Relaxed crystal structures

VCr2Cu (P4/mmm), relaxed in r2SCAN:
{"group": "P4/mmm", "cell": {"a": 4.13, "c": 3.109}, "sites": [["V", "1a", 0, 0, 0], ["Cr", "2e", 0, 0.5, 0.5], ["Cu", "1c", 0.5, 0.5, 0]]}

VCr2Cu (P4/nmm), relaxed in r2SCAN:
{"group": "P4/nmm", "origin": 2, "cell": {"a": 2.983, "c": 11.6}, "sites": [["Cu", "2c", 0.25, 0.25, 0.0567], ["V", "2c", 0.25, 0.25, 0.8198], ["Cr", "2c", 0.25, 0.25, 0.3088], ["Cr", "2c", 0.25, 0.25, 0.5633]]}

VCr2Cu (P4mm), relaxed in r2SCAN:
{"group": "P4mm", "cell": {"a": 2.984, "c": 11.502}, "sites": [["Cu", "1a", 0, 0, 0], ["Cu", "1b", 0.5, 0.5, 0.1113], ["V", "1a", 0, 0, 0.2361], ["V", "1b", 0.5, 0.5, 0.3617], ["Cr", "1a", 0, 0, 0.492], ["Cr", "1b", 0.5, 0.5, 0.6187], ["Cr", "1a", 0, 0, 0.7495], ["Cr", "1b", 0.5, 0.5, 0.8729]]}

VCr2Cu (Cmme), relaxed in r2SCAN:
{"group": "Cmme", "cell": {"a": 2.954, "b": 4.075, "c": 16.835}, "sites": [["V", "4g", 0, 0.25, 0.1851], ["Cr", "4g", 0, 0.25, 0.4375], ["Cr", "4g", 0, 0.25, 0.6872], ["Cu", "4g", 0, 0.25, 0.9404]]}

VCr2Cu (Cmme), relaxed in r2SCAN:
{"group": "Cmme", "cell": {"a": 2.973, "b": 4.074, "c": 33.481}, "sites": [["V", "4g", 0, 0.25, 0.0306], ["Cu", "4g", 0, 0.25, 0.9066], ["Cu", "4g", 0, 0.25, 0.153], ["V", "4g", 0, 0.25, 0.7842], ["Cr", "4g", 0, 0.25, 0.2799], ["Cr", "4g", 0, 0.25, 0.6574], ["Cr", "4g", 0, 0.25, 0.4056], ["Cr", "4g", 0, 0.25, 0.5315]]}

VCr2Cu (Cmme), relaxed in r2SCAN:
{"group": "Cmme", "cell": {"a": 2.965, "b": 4.116, "c": 83.106}, "sites": [["Cu", "4g", 0, 0.25, 0.0117], ["Cu", "4g", 0, 0.25, 0.9649], ["Cu", "4g", 0, 0.25, 0.0585], ["Cu", "4g", 0, 0.25, 0.918], ["Cu", "4g", 0, 0.25, 0.1056], ["V", "4g", 0, 0.25, 0.8691], ["V", "4g", 0, 0.25, 0.1561], ["V", "4g", 0, 0.25, 0.818], ["V", "4g", 0, 0.25, 0.2081], ["V", "4g", 0, 0.25, 0.766], ["Cr", "4g", 0, 0.25, 0.2599], ["Cr", "4g", 0, 0.25, 0.7149], ["Cr", "4g", 0, 0.25, 0.3103], ["Cr", "4g", 0, 0.25, 0.6644], ["Cr", "4g", 0, 0.25, 0.3609], ["Cr", "4g", 0, 0.25, 0.6138], ["Cr", "4g", 0, 0.25, 0.4115], ["Cr", "4g", 0, 0.25, 0.5632], ["Cr", "4g", 0, 0.25, 0.4621], ["Cr", "4g", 0, 0.25, 0.5126]]}

VCr2Cu (P21/m), relaxed in r2SCAN:
{"group": "P2_1/m", "cell": {"a": 2.545, "b": 4.183, "c": 47.717, "beta": 91.74}, "sites": [["Cu", "2e", 0.0135, 0.25, 0.0152], ["Cu", "2e", 0.5135, 0.75, 0.0305], ["Cu", "2e", 0.5475, 0.25, 0.0604], ["Cu", "2e", 1.0335, 0.75, 0.0768], ["Cu", "2e", 0.1008, 0.25, 0.1054], ["V", "2e", 0.5396, 0.75, 0.128], ["V", "2e", 0.8169, 0.25, 0.1556], ["V", "2e", 0.1639, 0.75, 0.1805], ["V", "2e", 0.5086, 0.25, 0.2071], ["V", "2e", 0.8502, 0.75, 0.2326], ["Cr", "2e", 0.1914, 0.25, 0.2591], ["Cr", "2e", 0.5394, 0.75, 0.2843], ["Cr", "2e", 0.8887, 0.25, 0.3096], ["Cr", "2e", 0.2379, 0.75, 0.3349], ["Cr", "2e", 0.5862, 0.25, 0.3602], ["Cr", "2e", 0.9345, 0.75, 0.3857], ["Cr", "2e", 0.2825, 0.25, 0.4111], ["Cr", "2e", 0.6304, 0.75, 0.4365], ["Cr", "2e", 0.9783, 0.25, 0.4619], ["Cr", "2e", 0.3261, 0.75, 0.4873]]}

VCr2Cu (P4/nmm), relaxed in r2SCAN:
{"group": "P4/nmm", "origin": 2, "cell": {"a": 2.945, "c": 69.337}, "sites": [["V", "2c", 0.25, 0.25, 0.0536], ["V", "2c", 0.25, 0.25, 0.139], ["V", "2c", 0.25, 0.25, 0.225], ["V", "2c", 0.25, 0.25, 0.2667], ["V", "2c", 0.25, 0.25, 0.6272], ["V", "2c", 0.25, 0.25, 0.6684], ["Cr", "2c", 0.25, 0.25, 0.0108], ["Cr", "2c", 0.25, 0.25, 0.0963], ["Cr", "2c", 0.25, 0.25, 0.1819], ["Cr", "2c", 0.25, 0.25, 0.3095], ["Cr", "2c", 0.25, 0.25, 0.3525], ["Cr", "2c", 0.25, 0.25, 0.7111], ["Cr", "2c", 0.25, 0.25, 0.7541], ["Cr", "2c", 0.25, 0.25, 0.797], ["Cr", "2c", 0.25, 0.25, 0.8394], ["Cr", "2c", 0.25, 0.25, 0.8825], ["Cr", "2c", 0.25, 0.25, 0.9249], ["Cr", "2c", 0.25, 0.25, 0.9681], ["Cu", "2c", 0.25, 0.25, 0.3944], ["Cu", "2c", 0.25, 0.25, 0.4328], ["Cu", "2c", 0.25, 0.25, 0.4712], ["Cu", "2c", 0.25, 0.25, 0.5096], ["Cu", "2c", 0.25, 0.25, 0.548], ["Cu", "2c", 0.25, 0.25, 0.5864]]}
